Relaxed surfaces of MoTe4B2 (P-6m2)

Miller indices refer to the conventional cell with roughly a = 3.5 Å, c = 14.4 Å. A slab's termination, or an adsorbate's site, needn't be the most stable one. Unless it was free, the lattice is the bulk crystal's, which may come from another functional.

A (0001) slab (2 B, 1 Mo and 4 Te atoms), relaxed in r2SCAN+rVV10 with the first 3 atoms held:
7
Lattice="3.545 0 0 -1.7725 3.0701 0 0 0 25.6197" pbc="T T F"
Te 1.772 1.023 10.876
Te 0 2.047 14.523
B 1.772 1.023 15.572
Te 1.772 1.023 7.291
Mo 0 2.047 9.083
B 1.772 1.023 17.281
Te 0 2.047 18.326

A (10-14) slab (20 B, 10 Mo and 40 Te atoms), relaxed in r2SCAN+rVV10 with the first 28 atoms held:
70
Lattice="7.09 0 0 0 19.1436 0 0 0 26.3558" pbc="T T F"
Te 0 1.547 11.199
Te 3.545 1.547 11.199
Te 1.772 6.437 11.286
Te 5.317 6.437 11.286
B 0 4.976 11.398
B 3.545 4.976 11.398
Te 0 15.268 12
Te 3.545 15.268 12
Te 1.772 10.547 12.055
Te 5.317 10.547 12.055
Mo 0 12.579 12.42
Mo 3.545 12.579 12.42
B 1.772 1.695 12.657
B 5.317 1.695 12.657
Te 0 4.468 13.641
Te 3.545 4.468 13.641
Te 1.772 18.721 13.554
Te 5.317 18.721 13.554
B 1.772 3.006 13.753
B 5.317 3.006 13.753
Te 0 8.578 14.41
Te 3.545 8.578 14.41
Te 1.772 13.298 14.355
Te 5.317 13.298 14.355
Mo 1.772 10.61 14.775
Mo 5.317 10.61 14.775
B 0 18.869 15.012
B 3.545 18.869 15.012
Te 5.317 17.759 6.262
Te 5.317 14.173 7.315
Te 1.772 14.638 7.263
Te 0 8.449 7.378
Te 3.545 8.447 7.376
Mo 3.861 16.322 7.923
Mo 6.774 16.322 7.923
B 1.772 7.362 8.072
B 5.318 7.362 8.072
Te 1.772 3.885 8.811
Te 5.318 3.885 8.811
B 1.772 6.083 9.08
B 5.318 6.084 9.08
Te 1.772 17.297 9.452
Te 0.027 12.539 9.709
Te 3.518 12.539 9.709
Te 5.317 17.304 9.918
Mo 5.317 14.586 10.011
Mo 1.773 14.575 10.058
B 0 3.667 10.289
B 3.545 3.667 10.289
Te 0.001 16.691 15.861
Te 3.545 16.691 15.861
Te 1.772 2.493 15.998
Te 5.317 2.49 15.996
B 0.001 1.032 16.127
B 3.544 1.032 16.127
Te 0.016 11.446 16.753
Te 3.529 11.446 16.753
Mo 0.364 8.877 16.951
Mo 3.18 8.877 16.951
Te 5.317 6.895 17.211
B 1.773 17.07 17.17
B 5.318 17.069 17.17
B 1.772 18.315 18.228
B 5.317 18.315 18.227
Te 0 0.529 18.407
Te 3.545 0.529 18.407
Te 1.772 7.41 18.607
Te 5.317 8.955 18.913
Te 1.773 16.305 19.309
Te 5.317 16.305 19.309

A (10-15) slab (10 B, 5 Mo and 20 Te atoms), relaxed in r2SCAN+rVV10 with the first 11 atoms held:
35
Lattice="3.545 0 0 1.7725 21.2439 0 0 0 24.3547" pbc="T T F"
Mo 3.545 11.631 10.383
B 1.772 1.97 10.647
Te 3.545 3.434 10.698
B 1.772 19.814 11.535
Te 3.545 7.434 11.918
Te 1.772 17.61 12.191
Te 1.772 12.131 12.387
Mo 1.772 9.413 12.506
Te 1.772 1.216 12.82
B 1.772 20.995 12.769
B 3.545 17.595 13.657
Te 1.772 15.631 6.789
Te 1.772 5.874 7.024
B 3.545 4.725 7.604
Te 3.545 11.851 7.618
Te 3.545 1.195 7.943
Mo 1.772 13.705 8.43
B 3.545 3.346 8.467
B 1.772 0.808 9.388
Te 1.772 9.653 9.804
Te 3.545 19.852 10.037
Te 3.545 14.401 10.318
Te 1.772 5.147 13.915
Te 3.545 15.338 14.273
Te 3.545 9.895 14.515
Mo 3.545 7.17 14.633
B 3.545 18.775 14.905
Te 1.772 20.239 14.941
B 1.772 15.579 15.613
Mo 1.772 5.089 16.458
Te 1.772 7.696 16.683
B 1.772 16.703 16.798
Te 3.545 3.207 16.946
Te 3.545 18.032 17.12
Te 1.772 14.587 17.658
